Relaxed crystal structures

CsLiCdTe2 (I-4m2), relaxed in r2SCAN:
{"group": "I-4m2", "cell": {"a": 4.673, "c": 15.834}, "sites": [["Cs", "2a", 0, 0, 0], ["Cd", "2c", 0, 0.5, 0.25], ["Li", "2d", 0, 0.5, 0.75], ["Te", "4e", 0, 0, 0.3551]]}

CsLiCd3Te4 (R3m), relaxed in r2SCAN:
{"group": "R3m", "cell": {"a": 4.678, "c": 50.485}, "sites": [["Cs", "3a", 0, 0, 0.6123], ["Li", "3a", 0, 0, 0.8806], ["Cd", "3a", 0, 0, 0.354], ["Cd", "3a", 0, 0, 0.7612], ["Cd", "3a", 0, 0, 0.1706], ["Te", "3a", 0, 0, 0.0009], ["Te", "3a", 0, 0, 0.4103], ["Te", "3a", 0, 0, 0.8179], ["Te", "3a", 0, 0, 0.2262]]}

CsLiCd2Te3 (Pmm2), relaxed in r2SCAN:
{"group": "Pmm2", "cell": {"a": 4.669, "b": 4.641, "c": 11.327}, "sites": [["Cs", "1a", 0, 0, 0], ["Te", "1d", 0.5, 0.5, 0.2216], ["Cd", "1b", 0, 0.5, 0.3684], ["Li", "1c", 0.5, 0, 0.3568], ["Te", "1a", 0, 0, 0.516], ["Cd", "1c", 0.5, 0, 0.6814], ["Te", "1d", 0.5, 0.5, 0.8142]]}

CsLi3Cd2Te4 (I-4m2), relaxed in r2SCAN:
{"group": "I-4m2", "cell": {"a": 4.648, "c": 29.092}, "sites": [["Cs", "2a", 0, 0, 0], ["Cd", "4f", 0, 0.5, 0.1378], ["Li", "4f", 0, 0.5, 0.8653], ["Li", "2d", 0, 0.5, 0.75], ["Te", "4e", 0, 0, 0.4206], ["Te", "4e", 0, 0, 0.1943]]}

CsCd2Br5 (P31m), relaxed in r2SCAN:
{"group": "P31m", "cell": {"a": 7.077, "c": 6.86}, "sites": [["Cs", "1a", 0, 0, 0.51], ["Cd", "2b", "1/3", "2/3", 0.1319], ["Br", "2b", "1/3", "2/3", 0.5], ["Br", "3c", 0.3108, 0, -0.0154]]}

CsLiCd3Te4 (Cm), relaxed in r2SCAN:
{"group": "Cm", "cell": {"a": 15.774, "b": 4.693, "c": 11.81, "beta": 134.37}, "sites": [["Cs", "2a", 0.585, 0, 0.8468], ["Li", "2a", 0.2465, 0, 0.312], ["Cd", "2a", 0.5356, 0, 0.1872], ["Cd", "2a", 0.9439, 0, 0.3904], ["Cd", "2a", 0.7788, 0, 0.6981], ["Te", "2a", 0.0062, 0, 0.0235], ["Te", "2a", 0.3637, 0, 0.2025], ["Te", "2a", 0.7916, 0, 0.468], ["Te", "2a", 0.1737, 0, 0.6867]]}

CsLiCdTe2 (P42/mmc), relaxed in r2SCAN:
{"group": "P4_2/mmc", "cell": {"a": 4.671, "c": 15.845}, "sites": [["Cs", "2c", 0, 0.5, 0], ["Cd", "2e", 0, 0, 0.25], ["Li", "2f", 0.5, 0.5, 0.25], ["Te", "4i", 0, 0.5, 0.355]]}
